Relaxed surfaces of Ag3Ge3Pb2P6 (I-43m)

Miller indices refer to the conventional cell with roughly a = 10.7 Å. A slab's termination, or an adsorbate's site, needn't be the most stable one. Unless it was free, the lattice is the bulk crystal's, which may come from another functional.

A (110) slab (12 Ag, 12 Ge, 24 P and 8 Pb atoms), relaxed in r2SCAN with the first 21 atoms held:
56
Lattice="9.2141 0 0 -3.0714 8.6872 0 0 0 28.007" pbc="T T F"
P 0.81 1.146 11.416
Ge 7.678 1.086 11.393
P 6.85 3.281 11.433
Ge -1.536 7.601 11.393
P 0.81 7.552 11.433
Ag 4.263 3.501 11.814
Ag 1.88 5.186 11.814
Pb 4.329 0.786 13.274
Ag 1.88 2.658 13.274
Pb -0.702 4.344 13.274
Ag 4.263 6.029 13.274
P 6.85 6.468 13.274
P 3.815 8.614 13.274
Ag 4.263 3.501 14.733
Ag 1.88 5.186 14.733
P 0.81 1.146 15.132
P 6.85 3.281 15.114
P 0.81 7.552 15.114
Ge 7.678 1.086 15.154
Ge -1.536 7.601 15.154
Pb 4.329 6.122 16.354
P 3.772 5.335 7.184
P 6.973 3.725 7.318
P 1.187 7.816 7.318
Ag 7.442 1.437 7.812
Ge 4.764 3.403 7.846
Ge 1.621 5.626 7.846
Ag -1.126 7.495 7.812
Pb 1.226 1.733 8.744
Ge 7.664 4.345 9.491
P 6.807 6.51 9.544
P 3.869 8.587 9.544
Ge 1.542 8.674 9.491
P 3.823 2.202 9.561
P 0.802 4.339 9.561
Pb 4.207 5.95 10.008
Ge 4.597 0.034 17.019
P 3.823 2.229 16.959
Ge -1.5 4.346 17.019
P 0.827 4.348 16.959
P 6.897 6.538 17.068
P 3.865 8.682 17.068
Pb 1.286 1.819 17.761
P 3.797 5.37 18.885
Ge 4.655 3.176 18.963
P 6.994 3.337 18.976
Ge 1.443 5.448 18.963
P 0.815 7.706 18.976
Ag 8.033 1.031 19.19
Ag -1.706 7.917 19.19
Ag 5.029 7.112 20.149
Ag 1.905 2.695 20.869
Pb 7.335 5.283 20.875
Pb 2.536 8.677 20.875
P 4.296 2.324 21.054
P 0.759 4.825 21.054

A (110) slab (12 Ag, 12 Ge, 24 P and 8 Pb atoms), relaxed in r2SCAN with the first 21 atoms held:
56
Lattice="9.2141 0 0 -3.0714 8.6872 0 0 0 28.007" pbc="T T F"
P 0.81 1.146 11.416
Ge 7.678 1.086 11.393
P 6.85 3.281 11.433
Ge -1.536 7.601 11.393
P 0.81 7.552 11.433
Ag 4.263 3.501 11.814
Ag 1.88 5.186 11.814
Pb 4.329 0.786 13.274
Ag 1.88 2.658 13.274
Pb -0.702 4.344 13.274
Ag 4.263 6.029 13.274
P 6.85 6.468 13.274
P 3.815 8.614 13.274
Ag 4.263 3.501 14.733
Ag 1.88 5.186 14.733
P 0.81 1.146 15.132
P 6.85 3.281 15.114
P 0.81 7.552 15.114
Ge 7.678 1.086 15.154
Ge -1.536 7.601 15.154
Pb 4.329 6.122 16.354
P 3.762 5.32 7.167
P 6.972 3.738 7.327
P 1.2 7.819 7.327
Ag 7.442 1.451 7.812
Ge 4.754 3.385 7.833
Ge 1.607 5.611 7.833
Ag -1.113 7.5 7.812
Pb 1.222 1.728 8.739
Ge 7.668 4.348 9.493
P 6.811 6.513 9.538
P 3.87 8.593 9.538
Ge 1.544 8.679 9.493
P 3.813 2.204 9.57
P 0.807 4.329 9.57
Pb 4.205 5.947 9.988
Ge 4.597 0.04 17.017
P 3.825 2.233 16.967
Ge -1.495 4.347 17.017
P 0.83 4.351 16.967
P 6.896 6.535 17.067
P 3.863 8.68 17.067
Pb 1.287 1.82 17.766
P 3.799 5.373 18.888
Ge 4.664 3.178 18.974
P 7.001 3.346 18.979
Ge 1.442 5.457 18.974
P 0.821 7.716 18.979
Ag 8.019 1.035 19.18
Ag -1.697 7.905 19.18
Ag 5.033 7.117 20.134
Pb 7.328 5.284 20.881
Pb 2.539 8.67 20.881
Ag 1.983 2.805 20.957
P 4.346 2.339 21.077
P 0.756 4.877 21.077

A (100) slab (12 Ag, 12 Ge, 24 P and 8 Pb atoms), relaxed in r2SCAN:
56
Lattice="10.6396 0 0 0 10.6396 0 0 0 26.2508" pbc="T T F"
Pb 9.049 2.375 7.549
Pb 1.591 8.265 7.549
Ge 5.32 0 7.688
Ag 0 0 8.491
P 6.752 1.443 9.049
P 1.625 1.703 8.987
P 9.014 8.936 8.987
P 3.887 9.197 9.049
P 9.719 4.585 9.236
P 0.921 6.054 9.236
Ge 2.614 0.026 10.389
Ge 8.026 10.614 10.389
Ge 0.172 2.834 10.479
Ag 5.422 3.29 10.48
Ag 5.218 7.35 10.48
Ge 10.468 7.806 10.479
Ag 3.261 5.251 10.593
Ag 7.378 5.389 10.593
P 4.012 1.426 11.671
P 9.447 1.35 11.74
P 6.627 9.213 11.671
P 1.193 9.289 11.74
P 1.475 4.039 11.986
P 9.164 6.6 11.986
Pb 7.626 3.171 12.575
Ag 5.32 5.32 12.57
Pb 3.013 7.469 12.575
Ge 5.32 0 12.976
Ge 0 5.32 13.275
Ag 0 0 13.681
Pb 2.307 2.149 13.676
Pb 8.333 8.491 13.676
P 6.795 1.281 14.264
P 3.844 9.359 14.264
P 4.127 3.97 14.511
P 6.513 6.67 14.511
P 9.332 3.894 14.58
P 1.308 6.746 14.58
Ag 8.581 0.069 15.658
Ag 2.059 10.57 15.658
Ag 0.102 2.03 15.771
Ge 5.492 2.486 15.772
Ge 5.148 8.154 15.772
Ag 10.538 8.609 15.771
Ge 2.706 5.345 15.862
Ge 7.933 5.294 15.862
P 4.399 0.735 17.015
P 6.241 9.905 17.015
P 1.433 3.877 17.202
P 9.207 6.763 17.202
P 6.945 3.616 17.263
P 3.695 7.023 17.263
Ag 5.32 5.32 17.76
Ge 0 5.32 18.562
Pb 3.729 2.945 18.702
Pb 6.911 7.695 18.702

A (110) slab (24 Ag, 24 Ge, 48 P and 16 Pb atoms), relaxed in r2SCAN with the first 50 atoms held:
112
Lattice="9.2141 0 0 -3.0714 17.3744 0 0 0 29.4666" pbc="T T F"
P 3.882 1.136 11.433
P 0.707 5.406 11.433
P 6.953 9.823 11.433
P 3.778 14.093 11.433
Ag 4.951 3.501 11.814
Ag 7.335 5.186 11.814
Ag -1.192 12.188 11.814
Ag 1.192 13.874 11.814
P 6.887 0.073 13.274
P 0.707 2.219 13.274
Ag 7.335 2.658 13.274
Pb 2.37 4.344 13.274
Ag 4.951 6.029 13.274
Pb 7.4 7.901 13.274
P 0.744 8.76 13.274
P 3.778 10.906 13.274
Ag 1.192 11.345 13.274
Pb 5.441 13.031 13.274
Ag -1.192 14.716 13.274
Pb 1.258 16.588 13.274
Ag 4.951 3.501 14.733
Ag 7.335 5.186 14.733
Ag -1.192 12.188 14.733
Ag 1.192 13.874 14.733
P 3.882 1.136 15.114
P 0.707 5.406 15.114
P 3.882 7.541 15.132
P 6.953 9.823 15.114
P 3.778 14.093 15.114
P -2.261 16.228 15.132
Ge 1.536 1.086 15.154
Ge 1.536 7.601 15.154
Ge 4.607 9.773 15.154
Ge 4.607 16.288 15.154
Pb 7.4 2.565 16.354
Pb 1.258 11.252 16.354
Ge 4.607 0 17.035
Ge 1.536 4.344 17.035
P 3.882 4.354 16.972
P 6.887 6.479 16.972
Ge -1.536 8.687 17.035
P -2.261 13.041 16.972
Ge 4.607 13.031 17.035
P 0.744 15.166 16.972
P 6.953 0.01 17.099
P 0.744 2.135 17.099
P 0.81 8.698 17.099
P 3.815 10.822 17.099
Pb 4.329 6.909 17.716
Pb -1.814 15.596 17.716
P 6.886 3.46 7.16
P 0.623 11.945 7.224
P 4.329 0.911 7.36
P 0.858 5.14 7.441
P 3.862 13.578 7.366
P 7.031 9.585 7.517
Ag 2.008 1.242 7.824
Ge 4.756 3.112 7.908
Ag 4.319 15.861 7.861
Ge 7.907 5.342 7.984
Ge 1.664 13.828 7.951
Ge -1.478 11.632 8.052
Pb 4.262 7.07 8.619
Pb -1.846 15.622 8.656
P 0.838 8.6 9.392
P 3.89 10.702 9.401
Ge 1.544 4.4 9.501
Ge -1.494 8.692 9.524
Ge 4.585 12.917 9.521
Ge 1.567 17.368 9.508
P 6.969 0.072 9.571
P 0.712 2.203 9.558
P 3.898 4.445 9.552
P 6.818 6.518 9.601
P -2.281 13.084 9.622
P 0.717 15.161 9.574
Pb 7.32 2.718 9.993
Pb 1.296 11.178 10.051
P 3.899 7.498 11.333
P -2.215 16.189 11.331
Ge 1.527 1.058 11.424
Ge 1.543 7.618 11.378
Ge 4.597 9.743 11.395
Ge 4.656 16.275 11.434
P 6.892 3.339 18.913
P 0.673 11.996 18.918
P 4.045 1.044 19.026
Ge 4.517 3.352 19.035
P 0.867 5.417 18.953
Ge 7.752 5.548 18.967
P 6.935 9.645 19
Ge -1.68 11.912 18.979
Ge 1.547 14.165 18.978
Ag 1.469 1.075 19.144
P 3.875 13.915 19.05
Ag 4.689 16.242 19.093
Ag 1.907 7.715 19.225
Ag 4.416 9.486 19.251
Ag 8.155 1.582 20.115
Ag 1.947 10.296 20.171
Ag -0.161 16.806 20.634
Pb -0.548 8.807 20.96
Pb 5.747 0.129 21.094
Pb 1.011 3.742 21.055
P 3.758 3.792 21.15
P 7.618 6.313 21.129
Pb 4.175 12.05 21.057
P 6.853 12.332 21.138
Ag -2.822 16.709 21.12
P 1.359 14.971 21.182
Ag 5.338 5.589 21.3
Ag -1.072 14.322 21.333

A (211) slab (18 Ag, 18 Ge, 36 P and 12 Pb atoms), relaxed in r2SCAN with the first 31 atoms held:
84
Lattice="9.2141 0 0 0 15.0466 0 0 0 27.1045" pbc="T T F"
Pb 1.258 4.443 11.207
Pb 1.258 10.604 11.207
P 3.815 3.698 11.637
P 3.778 7.523 11.554
P 3.815 11.348 11.637
Ag 1.88 0 12.087
P 6.953 5.683 12.637
P 6.953 9.364 12.637
P 6.85 1.84 12.71
Ge 4.607 5.642 12.686
Ge 4.607 9.404 12.686
P 6.85 13.206 12.71
Ag 4.263 1.46 12.93
Ag 4.263 13.587 12.93
P 0.744 7.523 13.699
Pb 8.513 0 13.772
P 0.81 3.698 13.762
Ge 7.678 3.762 13.772
P 0.81 11.348 13.762
Ge 7.678 11.285 13.772
Ag 1.88 1.46 14.615
Pb 7.4 7.523 14.559
Ag 1.88 13.587 14.615
Ge 1.536 5.642 14.858
P 3.882 5.665 14.918
Ge 1.536 9.404 14.858
P 3.882 9.381 14.918
Ag 4.263 0 15.458
Pb 4.329 3.081 15.551
Pb 4.329 11.966 15.551
P 6.85 0 15.897
P 8.998 0 7.731
P 8.794 3.677 7.744
P 8.794 11.37 7.744
P 3.924 5.544 7.933
P 3.924 9.503 7.933
P 3.387 1.949 8.021
P 3.387 13.097 8.021
Ag 1.53 5.158 8.233
Ag 1.53 9.889 8.233
Ge 1.044 1.914 8.504
Ge 1.044 13.133 8.504
Ag 0.169 7.523 8.599
P 7.29 0 9.231
Ge 4.402 3.754 9.235
Pb 5.174 7.523 9.198
Ge 4.402 11.293 9.235
P 7.223 3.785 9.31
P 7.223 11.262 9.31
Pb 4.167 0 9.742
Ag 7.783 6.078 10.298
Ag 7.783 8.969 10.298
Ge 7.781 1.906 10.603
Ge 7.781 13.14 10.603
P 0.844 1.857 10.8
P 0.844 13.19 10.8
Ag 1.186 7.523 11.196
P 6.9 3.745 15.959
P 6.9 11.301 15.959
Ag 4.952 7.523 16.156
P 0.899 1.78 16.974
Ge 7.769 1.839 17.03
Ge 7.769 13.208 17.03
P 0.899 13.267 16.974
P 0.858 5.724 17.1
Ag 7.529 5.9 17.076
Ag 7.529 9.146 17.076
P 0.858 9.323 17.1
P 4.045 0 18.157
Ge 1.393 3.715 18.196
P 3.778 3.774 18.202
Ge 1.393 11.331 18.196
P 3.778 11.273 18.202
Ag 4.709 6.064 18.435
Ag 4.709 8.983 18.435
Pb 2.065 7.523 18.768
Pb 1.34 0 19.022
P 7.119 2.068 19.249
Ag 7.005 7.523 19.217
P 7.119 12.979 19.249
Ge 4.761 1.917 19.275
Ge 4.761 13.13 19.275
Pb 8.23 4.494 19.713
Pb 8.23 10.553 19.713

A (111) slab (24 Ag, 24 Ge, 48 P and 16 Pb atoms), relaxed in r2SCAN with the first 56 atoms held:
112
Lattice="15.0466 0 0 7.5233 13.0308 0 0 0 25.2971" pbc="T T F"
P 5.683 3.281 10.281
P 9.364 3.281 10.281
P 7.523 6.468 10.281
P 11.348 6.552 10.319
P 18.745 6.552 10.319
P 15.047 12.958 10.319
P 13.206 3.208 10.385
P 16.887 3.208 10.385
P 9.381 9.833 10.385
P 20.712 9.833 10.385
P 11.222 13.02 10.385
P 18.872 13.02 10.385
Pb 15.047 5.13 10.832
Ag 13.587 7.844 10.766
Ag 16.506 7.844 10.766
Ag 15.047 10.373 10.766
Pb 11.966 10.466 10.832
Pb 18.127 10.466 10.832
Ge 5.642 1.086 11.11
Ge 9.404 1.086 11.11
Ge 3.762 4.344 11.11
Ge 11.285 4.344 11.11
Ge 5.642 7.601 11.11
Ge 9.404 7.601 11.11
Ag 1.46 0.843 11.454
Ag 13.587 0.843 11.454
Ag 7.523 11.345 11.454
Pb 7.523 4.344 11.944
P 15.047 4.27 13.39
P 13.206 7.625 13.353
P 16.887 7.625 13.353
P 15.047 10.812 13.353
P 11.222 10.896 13.39
P 18.872 10.896 13.39
P 5.665 1.146 13.456
P 9.381 1.146 13.456
P 3.825 4.333 13.456
P 11.222 4.333 13.456
P 5.683 7.552 13.456
P 9.364 7.552 13.456
Ag 15.047 1.685 13.838
Ag 8.983 12.188 13.838
Ag 21.11 12.188 13.838
Pb 3.081 1.779 13.904
Pb 11.966 1.779 13.904
Pb 7.523 9.474 13.904
Ge 13.166 5.429 14.182
Ge 16.927 5.429 14.182
Ge 11.285 8.687 14.182
Ge 18.808 8.687 14.182
Ge 13.166 11.945 14.182
Ge 16.927 11.945 14.182
Ag 7.523 2.658 14.526
Ag 6.064 5.186 14.526
Ag 8.983 5.186 14.526
Pb 15.047 8.687 15.016
P 3.526 2.036 6.749
P 11.521 2.036 6.749
P 7.523 8.96 6.749
P 13.937 5.186 6.906
P 16.156 5.186 6.906
P 11.46 9.477 6.906
P 18.633 9.477 6.906
P 12.569 11.398 6.906
P 17.524 11.398 6.906
P 15.047 1.945 7.24
P 9.208 12.058 7.24
P 20.885 12.058 7.24
Pb 11.684 6.746 7.561
Pb 18.409 6.746 7.561
Pb 15.047 12.57 7.561
Ag 5.243 3.027 7.999
Ag 9.804 3.027 7.999
Ge 13.242 3.142 7.982
Ge 16.851 3.142 7.982
Ag 7.523 6.977 7.999
Ge 9.342 9.897 7.982
Ge 20.751 9.897 7.982
Ge 11.146 13.023 7.982
Ge 18.947 13.023 7.982
Ag 15.047 7.029 8.399
Ag 13.611 9.516 8.399
Ag 16.482 9.516 8.399
Pb 0 0 8.987
P 15.047 2.175 16.416
P 9.407 11.943 16.416
P 20.687 11.943 16.416
P 3.758 2.17 16.536
P 11.289 2.17 16.536
P 12.934 5.393 16.525
P 17.159 5.393 16.525
P 11.137 8.505 16.525
P 18.956 8.505 16.525
P 7.523 8.692 16.536
P 13.25 12.164 16.525
P 16.843 12.164 16.525
Ag 5.945 3.433 16.642
Ag 9.101 3.433 16.642
Ag 7.523 6.166 16.642
Ag 15.047 6.416 16.992
Ag 13.079 9.823 16.992
Ag 17.014 9.823 16.992
Pb 7.523 0.93 17.439
Ge 13.196 3.22 17.39
Ge 16.897 3.22 17.39
Pb 4.567 6.05 17.439
Pb 10.479 6.05 17.439
Ge 9.387 9.818 17.39
Ge 20.706 9.818 17.39
Ge 11.238 13.023 17.39
Ge 18.856 13.023 17.39
Pb 0 0 18.127

A (321) slab (24 Ag, 24 Ge, 48 P and 16 Pb atoms), relaxed in r2SCAN with the first 50 atoms held:
112
Lattice="9.2141 0 0 -3.0714 22.9841 0 0 0 28.171" pbc="T T F"
Ag 1.88 4.974 11.794
P 0.81 10.2 11.931
P 6.953 15.976 11.896
Ge 7.678 10.261 11.953
Ge 4.607 16.007 11.953
Ag 1.88 7.841 12.345
Pb 4.329 3.206 12.406
Ag 1.88 21.661 12.43
P 0.744 13.968 12.592
P 6.887 2.393 12.688
P -2.365 19.736 12.694
Ag 4.263 6.248 12.897
Ag 4.263 20.068 12.982
P 6.85 6.165 13.329
P 0.707 0.366 13.39
Ge 1.536 11.902 13.375
P 3.882 11.913 13.438
Pb -1.814 13.806 13.436
Ge -1.536 17.649 13.375
P 0.81 17.713 13.376
Ag 4.263 22.935 13.534
Pb 4.329 9.256 13.571
P 0.81 4.154 14.044
Ge 7.678 4.104 14.086
P 6.887 9.906 14.133
Ge 1.536 15.596 14.086
P 3.882 15.563 14.14
Pb -0.702 21.342 14.086
Ag 1.88 19.75 14.637
P 0.81 7.768 14.74
P 3.882 1.992 14.774
Ge 1.536 2.052 14.796
Ge 7.678 7.798 14.796
Pb 4.329 17.981 15.25
Ag 1.88 22.617 15.189
Ag 4.951 13.452 15.274
P 3.815 5.76 15.435
P 0.707 11.528 15.538
P 6.887 17.169 15.531
Ag 4.263 21.024 15.741
Ag 7.335 11.86 15.826
Ge 4.607 3.694 16.218
Ge 1.536 9.44 16.218
P 3.882 9.504 16.22
P 0.707 15.142 16.234
P -2.365 20.941 16.172
P 6.953 3.705 16.281
Pb 1.258 5.597 16.279
Pb 7.4 1.047 16.414
Ag -1.88 14.726 16.377
P 1.159 22.846 7.348
Pb 1.516 2.588 7.893
Ag -1.134 22.595 7.947
P 3.701 20.412 8.014
P 3.948 3.543 8.34
Ge 1.575 20.981 8.594
P -2.326 18.99 8.665
P 6.972 1.382 9.004
Ge 4.635 1.502 9.076
Ge 4.705 18.894 9.367
P 7.107 4.996 9.607
Pb 1.532 11.601 9.708
P 3.986 10.638 9.766
Ag -1.84 16.938 9.776
P -2.433 22.297 9.906
Ag 4.662 5.147 10.182
P 4.278 14.457 10.202
P 7.047 8.705 10.395
Pb 4.149 22.115 10.44
P 0.822 3.029 10.493
Ge 7.692 2.988 10.534
Ge -1.585 20.218 10.533
Ag 1.932 14.425 10.592
P 0.768 20.167 10.588
Pb 1.192 17.437 10.65
Ag 4.592 8.379 10.799
Pb -0.7 6.626 11.148
Ge 4.691 12.307 11.187
P 7.025 12.357 11.21
P 3.881 0.814 11.254
Ge 1.545 0.96 11.288
P 3.77 18.138 11.32
Ge -1.475 18.86 16.902
P 0.853 18.91 16.885
P 0.755 1.603 16.959
Ge 4.613 7.394 16.999
P 6.951 7.566 16.977
Ag 4.903 11.575 17.213
Pb 2.116 12.98 17.291
P 0.886 22.523 17.584
Ag 4.815 14.53 17.707
P 3.643 16.713 17.728
Ge -1.432 22.524 17.651
Ag 8.011 5.502 17.751
Ge 1.226 16.772 17.916
Pb 7.353 9.94 18.198
Ag 1.631 3.479 18.283
P 3.828 20.443 18.277
P 0.797 9.718 18.401
P 4.05 3.304 18.461
Ge 4.858 18.405 18.587
Ag 8.163 3.067 18.975
P -2.17 17.937 18.984
Ag 1.964 7.72 19.056
P 6.767 1.084 19.196
Pb 1.179 20.329 19.186
P 4.315 7.309 19.273
Ge 4.903 22.186 19.309
Ge 4.366 1.081 19.376
Pb 5.768 5.109 19.573
Ag -1.847 20.129 19.918
P -2.145 22.517 19.906

A (321) slab (24 Ag, 24 Ge, 48 P and 16 Pb atoms), relaxed in r2SCAN with the first 50 atoms held:
112
Lattice="9.2141 0 0 -3.0714 22.9841 0 0 0 28.171" pbc="T T F"
Ag 1.88 4.974 11.794
P 0.81 10.2 11.931
P 6.953 15.976 11.896
Ge 7.678 10.261 11.953
Ge 4.607 16.007 11.953
Ag 1.88 7.841 12.345
Pb 4.329 3.206 12.406
Ag 1.88 21.661 12.43
P 0.744 13.968 12.592
P 6.887 2.393 12.688
P -2.365 19.736 12.694
Ag 4.263 6.248 12.897
Ag 4.263 20.068 12.982
P 6.85 6.165 13.329
P 0.707 0.366 13.39
Ge 1.536 11.902 13.375
P 3.882 11.913 13.438
Pb -1.814 13.806 13.436
Ge -1.536 17.649 13.375
P 0.81 17.713 13.376
Ag 4.263 22.935 13.534
Pb 4.329 9.256 13.571
P 0.81 4.154 14.044
Ge 7.678 4.104 14.086
P 6.887 9.906 14.133
Ge 1.536 15.596 14.086
P 3.882 15.563 14.14
Pb -0.702 21.342 14.086
Ag 1.88 19.75 14.637
P 0.81 7.768 14.74
P 3.882 1.992 14.774
Ge 1.536 2.052 14.796
Ge 7.678 7.798 14.796
Pb 4.329 17.981 15.25
Ag 1.88 22.617 15.189
Ag 4.951 13.452 15.274
P 3.815 5.76 15.435
P 0.707 11.528 15.538
P 6.887 17.169 15.531
Ag 4.263 21.024 15.741
Ag 7.335 11.86 15.826
Ge 4.607 3.694 16.218
Ge 1.536 9.44 16.218
P 3.882 9.504 16.22
P 0.707 15.142 16.234
P -2.365 20.941 16.172
P 6.953 3.705 16.281
Pb 1.258 5.597 16.279
Pb 7.4 1.047 16.414
Ag -1.88 14.726 16.377
P 1.152 22.87 7.343
Pb 1.566 2.616 7.893
P 3.699 20.443 8.033
Ag -1.134 22.62 7.955
P 4.003 3.573 8.361
Ge 1.565 20.995 8.591
P -2.337 18.99 8.662
P 6.985 1.375 9
Ge 4.653 1.51 9.078
Ge 4.695 18.897 9.366
P 7.059 5.001 9.61
Pb 1.58 11.569 9.703
P 4.037 10.596 9.785
Ag -1.849 16.941 9.777
P -2.438 22.296 9.906
Ag 4.602 5.222 10.212
P 4.286 14.444 10.2
P 7.039 8.72 10.369
Pb 4.147 22.121 10.449
P 0.822 3.038 10.486
Ge 7.684 2.993 10.528
Ge -1.589 20.215 10.53
Ag 1.942 14.409 10.595
Pb 1.189 17.432 10.647
P 0.764 20.166 10.584
Ag 4.584 8.305 10.802
Pb -0.724 6.63 11.145
P 3.88 0.814 11.248
Ge 4.701 12.298 11.196
P 7.034 12.358 11.212
Ge 1.54 0.961 11.284
P 3.766 18.135 11.319
Ge -1.476 18.86 16.9
P 0.851 18.914 16.886
P 0.754 1.606 16.956
Ge 4.625 7.392 17.002
P 6.96 7.566 16.968
Ag 4.898 11.577 17.216
Pb 2.104 12.959 17.307
Ge -1.435 22.528 17.648
P 0.883 22.535 17.587
Ag 4.809 14.525 17.709
P 3.645 16.713 17.732
Ag 7.98 5.494 17.759
Ge 1.228 16.774 17.916
Pb 7.311 9.915 18.246
Ag 1.638 3.472 18.285
P 3.83 20.441 18.288
P 0.783 9.795 18.395
P 4.059 3.331 18.463
Ge 4.862 18.404 18.586
Ag 8.165 3.071 18.982
P -2.165 17.941 18.985
P 6.766 1.088 19.195
Ag 2.133 7.989 19.185
Pb 1.179 20.338 19.186
P 4.431 7.36 19.291
Ge 4.903 22.19 19.31
Ge 4.365 1.104 19.376
Pb 5.774 5.09 19.681
Ag -1.843 20.134 19.916
P -2.144 22.521 19.906

A (110) slab (24 Ag, 24 Ge, 48 P and 16 Pb atoms), relaxed in r2SCAN:
112
Lattice="9.2141 0 0 -3.0714 17.3744 0 0 0 29.4666" pbc="T T F"
P 0.73 8.232 6.859
P 4.235 10.759 6.909
Ag 1.887 10.312 7.094
Pb 7.453 7.493 7.238
Pb 5.758 12.857 7.364
P 3.9 0.68 8.785
P 1.083 5.179 8.782
P -2.476 16.374 8.833
Ge 4.353 16.6 8.796
Ge 1.415 7.5 8.909
P 6.932 9.589 8.923
P 3.982 14.214 8.915
Ag 5.222 5.692 9
P 3.755 7.687 9.027
Ge 4.608 9.86 8.964
Ag -1.412 11.844 9.196
Ag 1.608 14.119 9.24
Ag 4.344 2.979 9.303
Ge 1.696 0.873 9.369
Ag 7.985 5.437 9.359
Pb 1.281 11.231 10.096
Pb 7.361 2.561 10.162
Ge 1.504 4.382 10.916
P 0.814 8.679 10.933
Ge 4.53 13.122 10.913
P 6.937 0.035 11.021
Ge 4.612 0.096 10.958
P 0.733 2.168 11.025
Ge -1.513 8.78 10.969
P 3.805 10.887 10.959
P 6.869 13.188 10.979
P 0.603 15.325 11.049
P 3.838 4.544 11.056
P 6.752 6.641 11.073
Pb -2.007 15.817 11.517
Pb 4.124 7.205 11.667
P 6.972 3.231 12.801
P 0.803 11.914 12.768
P 3.808 14.268 12.844
P 3.731 1.179 12.863
Ge 4.635 3.335 12.894
P 0.773 5.544 12.854
Ge 7.643 5.461 12.892
P 6.799 9.872 12.853
Ge -1.53 12.047 12.858
Ge 1.463 14.161 12.864
Ag 1.152 0.957 13.309
Ag 1.74 7.987 13.285
Ag 4.183 9.739 13.281
Ag 4.884 16.643 13.28
Pb 5.362 0.062 14.733
Ag 7.961 1.806 14.733
Pb 1.262 3.656 14.733
P 3.832 4.533 14.733
P 6.79 6.617 14.733
Ag 4.178 7.163 14.733
Pb -0.801 8.788 14.733
Ag 1.78 10.533 14.733
Pb 4.293 12.393 14.733
P 6.878 13.205 14.733
P 0.637 15.281 14.733
Ag -1.942 15.787 14.733
Ag 1.152 0.957 16.158
Ag 1.74 7.987 16.182
Ag 4.183 9.739 16.186
Ag 4.884 16.643 16.186
P 3.731 1.179 16.603
Ge 4.635 3.335 16.572
P 0.773 5.544 16.613
Ge 7.643 5.461 16.574
P 6.799 9.872 16.614
Ge -1.53 12.047 16.609
Ge 1.463 14.161 16.602
P 3.808 14.268 16.622
P 6.972 3.231 16.666
P 0.803 11.914 16.698
Pb 4.124 7.205 17.8
Pb -2.007 15.817 17.949
P 6.937 0.035 18.446
P 0.733 2.168 18.442
P 3.838 4.544 18.41
P 6.752 6.641 18.394
P 0.603 15.325 18.418
Ge 4.612 0.096 18.508
P 0.814 8.679 18.534
Ge -1.513 8.78 18.497
P 3.805 10.887 18.508
P 6.869 13.188 18.488
Ge 1.504 4.382 18.55
Ge 4.53 13.122 18.554
Pb 7.361 2.561 19.305
Pb 1.281 11.231 19.371
Ge 1.696 0.873 20.098
Ag 7.985 5.437 20.107
Ag 4.344 2.979 20.164
Ag 1.608 14.119 20.227
Ag -1.412 11.844 20.271
P 3.755 7.687 20.44
Ag 5.222 5.692 20.467
P 6.932 9.589 20.544
Ge 4.608 9.86 20.503
Ge 1.415 7.5 20.557
P 3.982 14.214 20.552
P -2.476 16.374 20.633
P 3.9 0.68 20.682
P 1.083 5.179 20.685
Ge 4.353 16.6 20.671
Pb 5.758 12.857 22.103
Pb 7.453 7.493 22.228
Ag 1.887 10.312 22.372
P 0.73 8.232 22.608
P 4.235 10.759 22.557
